Relaxed structures from a DFT study of these cases:
- a 2-atom Sb cluster on Mo(110)
- a single Sb adatom on Mo(110)
- a 3-atom Sb cluster on Mo(110)
- a 4-atom Sb cluster on Mo(110)
- a 5-atom Sb cluster on Mo(110)
- a 6-atom Sb cluster on Mo(110)

They can include metastable forms and reference structures, such as a clean host or a free molecule. Learned potentials proposed many of the starting structures, and made any amorphous part.

A slab (Mo96Sb5), relaxed in PBEsol with the first 48 atoms held:
101
Lattice="10.8412 -7.6659 0 7.2275 10.2212 0 0 0 25.0901" pbc="T T F"
Mo 7.227 -5.111 1.991
Mo 9.938 -5.111 1.991
Mo 3.614 -2.555 1.991
Mo 6.324 -2.555 1.991
Mo 9.034 -2.555 1.991
Mo 11.745 -2.555 1.991
Mo 0 0 1.991
Mo 2.71 0 1.991
Mo 5.42 0 1.991
Mo 8.13 0 1.991
Mo 10.841 0 1.991
Mo 13.552 0 1.991
Mo 1.807 2.555 1.991
Mo 4.517 2.555 1.991
Mo 7.227 2.555 1.991
Mo 9.937 2.555 1.991
Mo 12.649 2.555 1.991
Mo 15.359 2.555 1.991
Mo 3.614 5.111 1.991
Mo 6.324 5.111 1.991
Mo 9.035 5.111 1.991
Mo 11.745 5.111 1.991
Mo 5.42 7.666 1.991
Mo 8.13 7.666 1.991
Mo 9.034 -6.388 4.205
Mo 5.42 -3.833 4.205
Mo 8.13 -3.833 4.205
Mo 10.841 -3.833 4.205
Mo 1.807 -1.277 4.205
Mo 4.517 -1.277 4.205
Mo 7.227 -1.278 4.205
Mo 9.938 -1.278 4.205
Mo 12.649 -1.277 4.205
Mo 0.903 1.277 4.205
Mo 3.614 1.277 4.205
Mo 6.324 1.277 4.205
Mo 9.034 1.277 4.205
Mo 11.745 1.277 4.205
Mo 14.455 1.277 4.205
Mo 2.71 3.833 4.205
Mo 5.42 3.833 4.205
Mo 8.13 3.833 4.205
Mo 10.841 3.833 4.205
Mo 13.552 3.833 4.205
Mo 4.517 6.388 4.205
Mo 7.227 6.388 4.205
Mo 9.938 6.388 4.205
Mo 6.324 8.944 4.205
Mo 9.92 -5.118 6.388
Mo 11.744 -2.568 6.395
Mo 6.328 -2.55 6.411
Mo 9.032 -2.55 6.427
Mo 0.017 0.024 6.379
Mo 2.709 -0.019 6.388
Mo 5.427 0 6.427
Mo 8.137 0.008 6.435
Mo 10.847 -0.005 6.443
Mo 13.567 0.004 6.411
Mo 9.933 2.549 6.429
Mo 12.652 2.547 6.432
Mo 1.807 2.555 6.421
Mo 4.505 2.55 6.395
Mo 7.221 2.559 6.443
Mo 15.368 2.562 6.402
Mo 3.607 5.101 6.436
Mo 6.323 5.126 6.411
Mo 9.025 5.112 6.432
Mo 11.741 5.106 6.41
Mo 14.449 5.111 6.418
Mo 5.414 7.657 6.418
Mo 8.134 7.678 6.402
Mo 10.843 7.661 6.418
Mo 9.015 -6.365 8.514
Mo 10.804 -3.882 8.514
Mo 5.422 -3.83 8.532
Mo 8.111 -3.824 8.547
Mo 1.835 -1.288 8.514
Mo 4.532 -1.294 8.547
Mo 7.235 -1.267 8.542
Mo 3.58 1.226 8.514
Mo 0.898 1.27 8.52
Mo 10.843 3.836 8.543
Mo 6.363 8.998 8.517
Mo 9.928 -1.291 8.625
Mo 12.67 -1.294 8.556
Mo 6.314 1.264 8.625
Mo 9.036 1.28 8.563
Mo 11.74 1.309 8.612
Mo 14.486 1.33 8.582
Mo 5.397 3.848 8.556
Mo 8.162 3.839 8.612
Mo 13.543 3.839 8.551
Mo 7.267 6.435 8.582
Mo 9.946 6.382 8.551
Mo 2.681 3.792 8.681
Mo 4.505 6.372 8.66
Sb 11.71 -2.701 10.75
Sb 4.391 2.475 10.75
Sb 13.361 0.106 10.814
Sb 6.487 4.967 10.814
Sb 5.608 7.932 10.847

A slab (Mo96Sb5), relaxed in RPBE with the first 48 atoms held:
101
Lattice="10.9981 -7.7769 0 7.3321 10.3691 0 0 0 25.4533" pbc="T T F"
Mo 7.332 -5.185 2.02
Mo 10.081 -5.185 2.02
Mo 3.667 -2.592 2.02
Mo 6.416 -2.592 2.02
Mo 9.165 -2.592 2.02
Mo 11.915 -2.592 2.02
Mo 0 0 2.02
Mo 2.749 0 2.02
Mo 5.499 0 2.02
Mo 8.248 0 2.02
Mo 10.998 0 2.02
Mo 13.748 0 2.02
Mo 1.833 2.592 2.02
Mo 4.583 2.592 2.02
Mo 7.332 2.592 2.02
Mo 10.081 2.592 2.02
Mo 12.832 2.592 2.02
Mo 15.581 2.592 2.02
Mo 3.667 5.185 2.02
Mo 6.416 5.185 2.02
Mo 9.165 5.185 2.02
Mo 11.915 5.185 2.02
Mo 5.499 7.777 2.02
Mo 8.248 7.777 2.02
Mo 9.165 -6.481 4.265
Mo 5.499 -3.889 4.265
Mo 8.248 -3.889 4.265
Mo 10.998 -3.889 4.265
Mo 1.833 -1.296 4.265
Mo 4.583 -1.296 4.265
Mo 7.332 -1.296 4.265
Mo 10.081 -1.296 4.265
Mo 12.832 -1.296 4.265
Mo 0.916 1.296 4.265
Mo 3.667 1.296 4.265
Mo 6.416 1.296 4.265
Mo 9.165 1.296 4.265
Mo 11.915 1.296 4.265
Mo 14.664 1.296 4.265
Mo 2.749 3.889 4.265
Mo 5.499 3.889 4.265
Mo 8.248 3.889 4.265
Mo 10.998 3.889 4.265
Mo 13.748 3.889 4.265
Mo 4.583 6.48 4.265
Mo 7.332 6.48 4.265
Mo 10.081 6.48 4.265
Mo 6.416 9.073 4.265
Mo 7.339 -5.174 6.513
Mo 10.091 -5.194 6.536
Mo 6.404 -2.582 6.539
Mo 9.166 -2.592 6.532
Mo 11.916 -2.594 6.526
Mo 14.676 -2.572 6.478
Mo 2.757 0.012 6.532
Mo 5.482 0.002 6.539
Mo 8.244 -0.002 6.528
Mo 10.992 -0.006 6.508
Mo 13.739 0.005 6.518
Mo 16.489 0.011 6.521
Mo 1.835 2.578 6.543
Mo 4.591 2.603 6.518
Mo 7.348 2.607 6.483
Mo 10.089 2.586 6.516
Mo 12.835 2.597 6.512
Mo 15.582 2.599 6.518
Mo 6.416 5.183 6.519
Mo 9.177 5.175 6.518
Mo 11.92 5.188 6.515
Mo 8.229 7.749 6.485
Mo 10.989 7.766 6.497
Mo 7.331 10.358 6.509
Mo 15.575 -1.281 8.64
Mo 8.26 3.878 8.644
Mo 10.106 6.445 8.648
Mo 7.324 6.467 8.634
Mo 9.104 8.972 8.61
Mo 8.25 -3.881 8.677
Mo 10.957 -3.868 8.748
Mo 7.341 -1.313 8.741
Mo 10.079 -1.287 8.681
Mo 12.813 -1.278 8.662
Mo 9.187 1.282 8.668
Mo 11.914 1.298 8.66
Mo 14.657 1.302 8.667
Mo 17.376 1.305 8.655
Mo 6.455 1.373 8.667
Mo 2.822 3.946 8.654
Mo 5.511 3.895 8.657
Mo 11.006 3.878 8.666
Mo 13.754 3.899 8.655
Mo 16.493 3.881 8.671
Mo 12.825 6.481 8.674
Mo 11.885 -6.509 8.774
Mo 4.562 -1.336 8.762
Mo 3.692 1.334 8.818
Sb 12.683 -4.787 10.9
Sb 2.521 -0.332 10.909
Sb 5.75 0.069 10.944
Sb 3.643 0.388 13.531
Sb 2.437 2.797 13.693

A slab (Mo96Sb5), relaxed in PBEsol with the first 48 atoms held:
101
Lattice="10.8412 -7.6659 0 7.2275 10.2212 0 0 0 25.0901" pbc="T T F"
Mo 7.227 -5.111 1.991
Mo 9.938 -5.111 1.991
Mo 3.614 -2.555 1.991
Mo 6.324 -2.555 1.991
Mo 9.034 -2.555 1.991
Mo 11.745 -2.555 1.991
Mo 0 0 1.991
Mo 2.71 0 1.991
Mo 5.42 0 1.991
Mo 8.13 0 1.991
Mo 10.841 0 1.991
Mo 13.552 0 1.991
Mo 1.807 2.555 1.991
Mo 4.517 2.555 1.991
Mo 7.227 2.555 1.991
Mo 9.937 2.555 1.991
Mo 12.649 2.555 1.991
Mo 15.359 2.555 1.991
Mo 3.614 5.111 1.991
Mo 6.324 5.111 1.991
Mo 9.035 5.111 1.991
Mo 11.745 5.111 1.991
Mo 5.42 7.666 1.991
Mo 8.13 7.666 1.991
Mo 9.034 -6.388 4.205
Mo 5.42 -3.833 4.205
Mo 8.13 -3.833 4.205
Mo 10.841 -3.833 4.205
Mo 1.807 -1.277 4.205
Mo 4.517 -1.277 4.205
Mo 7.227 -1.278 4.205
Mo 9.938 -1.278 4.205
Mo 12.649 -1.277 4.205
Mo 0.903 1.277 4.205
Mo 3.614 1.277 4.205
Mo 6.324 1.277 4.205
Mo 9.034 1.277 4.205
Mo 11.745 1.277 4.205
Mo 14.455 1.277 4.205
Mo 2.71 3.833 4.205
Mo 5.42 3.833 4.205
Mo 8.13 3.833 4.205
Mo 10.841 3.833 4.205
Mo 13.552 3.833 4.205
Mo 4.517 6.388 4.205
Mo 7.227 6.388 4.205
Mo 9.938 6.388 4.205
Mo 6.324 8.944 4.205
Mo 7.235 -5.1 6.416
Mo 9.947 -5.118 6.44
Mo 9.035 -2.555 6.436
Mo 11.744 -2.557 6.43
Mo 6.315 -2.545 6.443
Mo 14.467 -2.536 6.381
Mo 2.717 0.011 6.433
Mo 5.406 0.001 6.44
Mo 8.127 -0.003 6.431
Mo 10.836 -0.006 6.411
Mo 13.543 0.004 6.421
Mo 16.254 0.011 6.424
Mo 1.807 2.542 6.444
Mo 9.945 2.549 6.419
Mo 4.525 2.564 6.42
Mo 7.243 2.569 6.386
Mo 12.652 2.56 6.414
Mo 15.36 2.564 6.42
Mo 6.324 5.11 6.422
Mo 9.046 5.101 6.422
Mo 11.752 5.115 6.418
Mo 8.112 7.638 6.386
Mo 10.833 7.656 6.401
Mo 7.227 10.21 6.413
Mo 12.628 -1.258 8.542
Mo 15.353 -1.265 8.52
Mo 9.061 1.264 8.546
Mo 11.746 1.281 8.537
Mo 14.448 1.283 8.544
Mo 17.123 1.286 8.534
Mo 6.367 1.358 8.534
Mo 5.433 3.846 8.539
Mo 8.142 3.825 8.523
Mo 10.848 3.824 8.543
Mo 13.558 3.843 8.533
Mo 2.784 3.894 8.522
Mo 9.963 6.349 8.528
Mo 7.219 6.375 8.512
Mo 8.97 8.836 8.483
Mo 11.715 -6.42 8.643
Mo 8.132 -3.829 8.557
Mo 10.803 -3.805 8.627
Mo 4.494 -1.318 8.63
Mo 7.239 -1.294 8.62
Mo 9.935 -1.264 8.56
Mo 16.256 3.828 8.551
Mo 12.644 6.386 8.553
Mo 3.639 1.315 8.678
Sb 12.489 -4.73 10.729
Sb 2.476 -0.309 10.735
Sb 5.658 0.074 10.765
Sb 3.707 0.408 13.234
Sb 2.614 2.846 13.373

A slab (Mo96Sb6), relaxed in r2SCAN+rVV10 with the first 48 atoms held:
102
Lattice="10.8887 -7.6995 0 7.2591 10.266 0 0 0 25.2" pbc="T T F"
Mo 7.259 -5.133 2
Mo 9.981 -5.133 2
Mo 3.63 -2.566 2
Mo 6.352 -2.566 2
Mo 9.074 -2.566 2
Mo 11.796 -2.566 2
Mo 0 0 2
Mo 2.722 0 2
Mo 5.444 0 2
Mo 8.166 0 2
Mo 10.889 0 2
Mo 13.611 0 2
Mo 1.815 2.566 2
Mo 4.537 2.566 2
Mo 7.259 2.566 2
Mo 9.981 2.566 2
Mo 12.704 2.566 2
Mo 15.426 2.566 2
Mo 3.63 5.133 2
Mo 6.352 5.133 2
Mo 9.074 5.133 2
Mo 11.796 5.133 2
Mo 5.444 7.7 2
Mo 8.166 7.7 2
Mo 9.074 -6.416 4.223
Mo 5.444 -3.85 4.223
Mo 8.166 -3.85 4.223
Mo 10.889 -3.85 4.223
Mo 1.815 -1.283 4.223
Mo 4.537 -1.283 4.223
Mo 7.259 -1.283 4.223
Mo 9.981 -1.283 4.223
Mo 12.704 -1.283 4.223
Mo 0.907 1.283 4.223
Mo 3.63 1.283 4.223
Mo 6.352 1.283 4.223
Mo 9.074 1.283 4.223
Mo 11.796 1.283 4.223
Mo 14.518 1.283 4.223
Mo 2.722 3.85 4.223
Mo 5.444 3.85 4.223
Mo 8.166 3.85 4.223
Mo 10.889 3.85 4.223
Mo 13.611 3.85 4.223
Mo 4.537 6.416 4.223
Mo 7.259 6.416 4.223
Mo 9.981 6.416 4.223
Mo 6.352 8.983 4.223
Mo 7.276 -5.126 6.414
Mo 12.716 -5.111 6.412
Mo 9.059 -2.58 6.412
Mo 11.795 -2.562 6.448
Mo 2.724 0.019 6.432
Mo 10.885 -0.007 6.422
Mo 4.525 2.55 6.418
Mo 12.713 2.577 6.419
Mo 6.347 5.112 6.43
Mo 9.986 -5.133 6.452
Mo 6.347 -2.564 6.457
Mo 14.51 -2.558 6.46
Mo 3.622 -2.543 6.455
Mo 5.447 -0.006 6.453
Mo 8.161 -0.006 6.451
Mo 13.613 0.003 6.471
Mo 7.256 2.548 6.451
Mo 9.978 2.56 6.469
Mo 15.438 2.553 6.47
Mo 9.066 5.134 6.497
Mo 11.796 5.149 6.46
Mo 5.438 7.677 6.456
Mo 8.175 7.712 6.46
Mo 7.258 10.257 6.454
Mo 8.176 -3.864 8.544
Mo 9.929 -1.337 8.546
Mo 3.646 1.284 8.546
Mo 9.08 -6.407 8.642
Mo 5.446 -3.848 8.595
Mo 10.886 -3.835 8.586
Mo 13.589 -3.841 8.568
Mo 4.527 -1.293 8.587
Mo 7.26 -1.274 8.597
Mo 15.376 -1.28 8.641
Mo 1.849 -1.226 8.647
Mo 0.961 1.35 8.572
Mo 6.382 1.27 8.581
Mo 11.806 1.286 8.588
Mo 5.41 3.797 8.558
Mo 13.668 3.898 8.555
Mo 7.223 6.444 8.641
Mo 12.692 -1.296 8.675
Mo 17.194 1.234 8.667
Mo 9.079 1.266 8.674
Mo 14.536 1.283 8.66
Mo 8.156 3.78 8.685
Mo 10.937 3.857 8.68
Mo 10.002 6.44 8.696
Sb 10.822 -7.457 10.799
Sb 10.859 -0.108 10.774
Sb 12.67 2.743 10.796
Sb 6.253 4.96 10.819
Sb 9.615 4.659 10.929
Sb 8.352 7.601 10.91

A slab (Mo96Sb6), relaxed in r2SCAN+rVV10 with the first 48 atoms held:
102
Lattice="10.8887 -7.6995 0 7.2591 10.266 0 0 0 25.2" pbc="T T F"
Mo 7.259 -5.133 2
Mo 9.981 -5.133 2
Mo 3.63 -2.566 2
Mo 6.352 -2.566 2
Mo 9.074 -2.566 2
Mo 11.796 -2.566 2
Mo 0 0 2
Mo 2.722 0 2
Mo 5.444 0 2
Mo 8.166 0 2
Mo 10.889 0 2
Mo 13.611 0 2
Mo 1.815 2.566 2
Mo 4.537 2.566 2
Mo 7.259 2.566 2
Mo 9.981 2.566 2
Mo 12.704 2.566 2
Mo 15.426 2.566 2
Mo 3.63 5.133 2
Mo 6.352 5.133 2
Mo 9.074 5.133 2
Mo 11.796 5.133 2
Mo 5.444 7.7 2
Mo 8.166 7.7 2
Mo 9.074 -6.416 4.223
Mo 5.444 -3.85 4.223
Mo 8.166 -3.85 4.223
Mo 10.889 -3.85 4.223
Mo 1.815 -1.283 4.223
Mo 4.537 -1.283 4.223
Mo 7.259 -1.283 4.223
Mo 9.981 -1.283 4.223
Mo 12.704 -1.283 4.223
Mo 0.907 1.283 4.223
Mo 3.63 1.283 4.223
Mo 6.352 1.283 4.223
Mo 9.074 1.283 4.223
Mo 11.796 1.283 4.223
Mo 14.518 1.283 4.223
Mo 2.722 3.85 4.223
Mo 5.444 3.85 4.223
Mo 8.166 3.85 4.223
Mo 10.889 3.85 4.223
Mo 13.611 3.85 4.223
Mo 4.537 6.416 4.223
Mo 7.259 6.416 4.223
Mo 9.981 6.416 4.223
Mo 6.352 8.983 4.223
Mo 7.262 -5.121 6.431
Mo 3.64 -2.56 6.43
Mo 6.358 -2.557 6.441
Mo 9.093 -2.559 6.431
Mo 5.446 0.02 6.431
Mo 10.887 -0.021 6.431
Mo 1.811 2.561 6.441
Mo 7.24 2.558 6.431
Mo 9.975 2.557 6.441
Mo 12.693 2.559 6.43
Mo 3.634 5.139 6.441
Mo 9.07 5.121 6.43
Mo 9.986 -5.144 6.455
Mo 11.806 -2.573 6.452
Mo 2.711 0 6.455
Mo 8.166 0 6.457
Mo 13.622 0 6.455
Mo 4.527 2.573 6.452
Mo 15.417 2.573 6.492
Mo 6.348 5.144 6.455
Mo 11.796 5.133 6.474
Mo 5.45 7.707 6.471
Mo 8.175 7.693 6.492
Mo 7.254 10.258 6.471
Mo 9.994 -1.292 8.548
Mo 6.339 1.292 8.548
Mo 10.919 -3.861 8.585
Mo 8.214 -3.791 8.557
Mo 7.265 -1.275 8.575
Mo 12.724 -1.308 8.585
Mo 4.577 -1.218 8.557
Mo 11.756 1.218 8.557
Mo 0.9 1.272 8.588
Mo 3.609 1.309 8.585
Mo 9.068 1.275 8.575
Mo 2.722 3.85 8.583
Mo 8.118 3.79 8.557
Mo 5.414 3.861 8.585
Mo 13.594 3.862 8.623
Mo 4.545 6.427 8.588
Mo 9.999 6.404 8.622
Mo 6.352 8.983 8.611
Mo 9.088 -6.406 8.675
Mo 5.466 -3.819 8.708
Mo 1.82 -1.267 8.675
Mo 14.513 1.267 8.675
Mo 10.867 3.819 8.706
Mo 7.245 6.407 8.675
Sb 7.23 -4.937 10.78
Sb 3.823 -2.528 10.78
Sb 12.509 2.528 10.778
Sb 9.103 4.936 10.778
Sb 12.911 4.337 13.074
Sb 10.673 5.919 13.074

A slab (Mo96Sb6), relaxed in RPBE with the first 48 atoms held:
102
Lattice="10.9981 -7.7769 0 7.3321 10.3691 0 0 0 25.4533" pbc="T T F"
Mo 7.332 -5.185 2.02
Mo 10.081 -5.185 2.02
Mo 3.667 -2.592 2.02
Mo 6.416 -2.592 2.02
Mo 9.165 -2.592 2.02
Mo 11.915 -2.592 2.02
Mo 0 0 2.02
Mo 2.749 0 2.02
Mo 5.499 0 2.02
Mo 8.248 0 2.02
Mo 10.998 0 2.02
Mo 13.748 0 2.02
Mo 1.833 2.592 2.02
Mo 4.583 2.592 2.02
Mo 7.332 2.592 2.02
Mo 10.081 2.592 2.02
Mo 12.832 2.592 2.02
Mo 15.581 2.592 2.02
Mo 3.667 5.185 2.02
Mo 6.416 5.185 2.02
Mo 9.165 5.185 2.02
Mo 11.915 5.185 2.02
Mo 5.499 7.777 2.02
Mo 8.248 7.777 2.02
Mo 9.165 -6.481 4.265
Mo 5.499 -3.889 4.265
Mo 8.248 -3.889 4.265
Mo 10.998 -3.889 4.265
Mo 1.833 -1.296 4.265
Mo 4.583 -1.296 4.265
Mo 7.332 -1.296 4.265
Mo 10.081 -1.296 4.265
Mo 12.832 -1.296 4.265
Mo 0.916 1.296 4.265
Mo 3.667 1.296 4.265
Mo 6.416 1.296 4.265
Mo 9.165 1.296 4.265
Mo 11.915 1.296 4.265
Mo 14.664 1.296 4.265
Mo 2.749 3.889 4.265
Mo 5.499 3.889 4.265
Mo 8.248 3.889 4.265
Mo 10.998 3.889 4.265
Mo 13.748 3.889 4.265
Mo 4.583 6.48 4.265
Mo 7.332 6.48 4.265
Mo 10.081 6.48 4.265
Mo 6.416 9.073 4.265
Mo 7.35 -5.18 6.479
Mo 10.087 -5.186 6.517
Mo 12.844 -5.16 6.475
Mo 3.656 -2.568 6.521
Mo 6.41 -2.59 6.524
Mo 9.149 -2.607 6.474
Mo 11.912 -2.587 6.513
Mo 14.656 -2.583 6.526
Mo 2.75 0.02 6.496
Mo 5.502 -0.006 6.519
Mo 8.245 -0.006 6.517
Mo 10.995 -0.007 6.485
Mo 13.75 0.004 6.538
Mo 4.57 2.576 6.481
Mo 7.329 2.574 6.517
Mo 10.079 2.587 6.537
Mo 12.839 2.604 6.483
Mo 15.592 2.578 6.537
Mo 6.411 5.163 6.493
Mo 11.914 5.201 6.528
Mo 5.492 7.752 6.519
Mo 8.257 7.79 6.522
Mo 7.331 10.36 6.518
Mo 9.156 5.187 6.561
Mo 8.261 -3.905 8.621
Mo 13.726 -3.878 8.646
Mo 10.033 -1.346 8.628
Mo 3.679 1.299 8.621
Mo 5.467 3.842 8.637
Mo 13.803 3.931 8.639
Mo 9.168 -6.473 8.724
Mo 5.499 -3.888 8.672
Mo 10.995 -3.875 8.665
Mo 4.567 -1.305 8.665
Mo 7.336 -1.29 8.671
Mo 15.53 -1.291 8.723
Mo 1.866 -1.241 8.729
Mo 6.448 1.286 8.659
Mo 11.923 1.299 8.674
Mo 14.685 1.29 8.737
Mo 17.369 1.25 8.748
Mo 0.969 1.36 8.651
Mo 7.293 6.511 8.717
Mo 12.825 -1.31 8.754
Mo 9.169 1.282 8.755
Mo 8.245 3.823 8.771
Mo 11.039 3.895 8.76
Mo 10.098 6.501 8.783
Sb 10.941 -7.531 10.914
Sb 10.982 -0.125 10.89
Sb 12.762 2.793 10.917
Sb 6.358 4.985 10.934
Sb 8.451 7.657 11.025
Sb 9.738 4.692 11.061

A slab (Mo96Sb6), relaxed in PBEsol with the first 48 atoms held:
102
Lattice="10.8412 -7.6659 0 7.2275 10.2212 0 0 0 25.0901" pbc="T T F"
Mo 7.227 -5.111 1.991
Mo 9.938 -5.111 1.991
Mo 3.614 -2.555 1.991
Mo 6.324 -2.555 1.991
Mo 9.034 -2.555 1.991
Mo 11.745 -2.555 1.991
Mo 0 0 1.991
Mo 2.71 0 1.991
Mo 5.42 0 1.991
Mo 8.13 0 1.991
Mo 10.841 0 1.991
Mo 13.552 0 1.991
Mo 1.807 2.555 1.991
Mo 4.517 2.555 1.991
Mo 7.227 2.555 1.991
Mo 9.937 2.555 1.991
Mo 12.649 2.555 1.991
Mo 15.359 2.555 1.991
Mo 3.614 5.111 1.991
Mo 6.324 5.111 1.991
Mo 9.035 5.111 1.991
Mo 11.745 5.111 1.991
Mo 5.42 7.666 1.991
Mo 8.13 7.666 1.991
Mo 9.034 -6.388 4.205
Mo 5.42 -3.833 4.205
Mo 8.13 -3.833 4.205
Mo 10.841 -3.833 4.205
Mo 1.807 -1.277 4.205
Mo 4.517 -1.277 4.205
Mo 7.227 -1.278 4.205
Mo 9.938 -1.278 4.205
Mo 12.649 -1.277 4.205
Mo 0.903 1.277 4.205
Mo 3.614 1.277 4.205
Mo 6.324 1.277 4.205
Mo 9.034 1.277 4.205
Mo 11.745 1.277 4.205
Mo 14.455 1.277 4.205
Mo 2.71 3.833 4.205
Mo 5.42 3.833 4.205
Mo 8.13 3.833 4.205
Mo 10.841 3.833 4.205
Mo 13.552 3.833 4.205
Mo 4.517 6.388 4.205
Mo 7.227 6.388 4.205
Mo 9.938 6.388 4.205
Mo 6.324 8.944 4.205
Mo 7.245 -5.106 6.387
Mo 9.943 -5.112 6.424
Mo 12.661 -5.087 6.382
Mo 6.318 -2.554 6.428
Mo 9.02 -2.569 6.382
Mo 11.744 -2.551 6.419
Mo 3.605 -2.535 6.426
Mo 14.447 -2.546 6.43
Mo 2.71 0.018 6.403
Mo 5.423 -0.006 6.424
Mo 8.127 -0.003 6.422
Mo 10.838 -0.007 6.386
Mo 13.555 0.002 6.441
Mo 4.506 2.541 6.389
Mo 7.225 2.54 6.422
Mo 15.369 2.541 6.44
Mo 9.935 2.551 6.438
Mo 12.658 2.566 6.381
Mo 6.319 5.09 6.394
Mo 11.744 5.125 6.43
Mo 5.412 7.644 6.421
Mo 8.14 7.68 6.421
Mo 7.225 10.212 6.421
Mo 9.026 5.113 6.461
Mo 8.143 -3.846 8.504
Mo 10.838 -3.821 8.547
Mo 13.527 -3.823 8.531
Mo 4.508 -1.288 8.548
Mo 9.892 -1.326 8.503
Mo 0.954 1.345 8.528
Mo 3.631 1.278 8.504
Mo 6.355 1.266 8.543
Mo 11.758 1.28 8.529
Mo 5.386 3.788 8.514
Mo 13.607 3.874 8.515
Mo 9.041 -6.382 8.602
Mo 5.42 -3.831 8.556
Mo 7.224 -1.27 8.552
Mo 12.642 -1.294 8.633
Mo 15.307 -1.274 8.604
Mo 1.836 -1.224 8.599
Mo 17.119 1.234 8.614
Mo 9.035 1.261 8.632
Mo 14.472 1.275 8.619
Mo 8.126 3.772 8.642
Mo 10.885 3.837 8.622
Mo 7.188 6.417 8.572
Mo 9.957 6.406 8.656
Sb 10.795 -7.454 10.746
Sb 10.822 -0.086 10.722
Sb 12.552 2.743 10.751
Sb 6.305 4.927 10.765
Sb 9.608 4.614 10.894
Sb 8.325 7.528 10.852

A slab (Mo96Sb6), relaxed in RPBE with the first 48 atoms held:
102
Lattice="10.9981 -7.7769 0 7.3321 10.3691 0 0 0 25.4533" pbc="T T F"
Mo 7.332 -5.185 2.02
Mo 10.081 -5.185 2.02
Mo 3.667 -2.592 2.02
Mo 6.416 -2.592 2.02
Mo 9.165 -2.592 2.02
Mo 11.915 -2.592 2.02
Mo 0 0 2.02
Mo 2.749 0 2.02
Mo 5.499 0 2.02
Mo 8.248 0 2.02
Mo 10.998 0 2.02
Mo 13.748 0 2.02
Mo 1.833 2.592 2.02
Mo 4.583 2.592 2.02
Mo 7.332 2.592 2.02
Mo 10.081 2.592 2.02
Mo 12.832 2.592 2.02
Mo 15.581 2.592 2.02
Mo 3.667 5.185 2.02
Mo 6.416 5.185 2.02
Mo 9.165 5.185 2.02
Mo 11.915 5.185 2.02
Mo 5.499 7.777 2.02
Mo 8.248 7.777 2.02
Mo 9.165 -6.481 4.265
Mo 5.499 -3.889 4.265
Mo 8.248 -3.889 4.265
Mo 10.998 -3.889 4.265
Mo 1.833 -1.296 4.265
Mo 4.583 -1.296 4.265
Mo 7.332 -1.296 4.265
Mo 10.081 -1.296 4.265
Mo 12.832 -1.296 4.265
Mo 0.916 1.296 4.265
Mo 3.667 1.296 4.265
Mo 6.416 1.296 4.265
Mo 9.165 1.296 4.265
Mo 11.915 1.296 4.265
Mo 14.664 1.296 4.265
Mo 2.749 3.889 4.265
Mo 5.499 3.889 4.265
Mo 8.248 3.889 4.265
Mo 10.998 3.889 4.265
Mo 13.748 3.889 4.265
Mo 4.583 6.48 4.265
Mo 7.332 6.48 4.265
Mo 10.081 6.48 4.265
Mo 6.416 9.073 4.265
Mo 7.332 -5.172 6.495
Mo 10.084 -5.194 6.521
Mo 3.678 -2.588 6.495
Mo 6.422 -2.583 6.508
Mo 9.183 -2.585 6.494
Mo 11.923 -2.598 6.517
Mo 2.74 -0.001 6.521
Mo 5.5 0.019 6.494
Mo 8.249 0 6.522
Mo 10.997 -0.019 6.494
Mo 13.757 0.001 6.521
Mo 1.828 2.585 6.507
Mo 4.574 2.598 6.517
Mo 7.314 2.585 6.494
Mo 10.075 2.583 6.508
Mo 12.819 2.588 6.495
Mo 3.671 5.192 6.507
Mo 6.413 5.194 6.521
Mo 9.165 5.172 6.495
Mo 11.915 5.185 6.542
Mo 5.506 7.786 6.537
Mo 7.325 10.36 6.537
Mo 15.569 2.6 6.556
Mo 8.26 7.769 6.556
Mo 8.293 -3.831 8.639
Mo 10.095 -1.306 8.625
Mo 4.622 -1.235 8.64
Mo 11.875 1.235 8.639
Mo 6.402 1.305 8.625
Mo 8.204 3.831 8.64
Mo 9.178 -6.469 8.749
Mo 11.024 -3.897 8.663
Mo 1.839 -1.28 8.749
Mo 7.337 -1.29 8.651
Mo 12.848 -1.318 8.663
Mo 0.91 1.288 8.666
Mo 3.649 1.318 8.663
Mo 9.161 1.29 8.651
Mo 14.658 1.28 8.749
Mo 2.75 3.888 8.659
Mo 5.473 3.898 8.663
Mo 13.729 3.902 8.711
Mo 4.588 6.489 8.666
Mo 7.319 6.47 8.749
Mo 10.101 6.467 8.711
Mo 6.416 9.073 8.687
Mo 5.52 -3.858 8.798
Mo 10.977 3.858 8.797
Sb 7.313 -4.995 10.903
Sb 3.852 -2.548 10.904
Sb 12.645 2.548 10.902
Sb 9.186 4.994 10.903
Sb 13.038 4.384 13.288
Sb 10.789 5.975 13.287
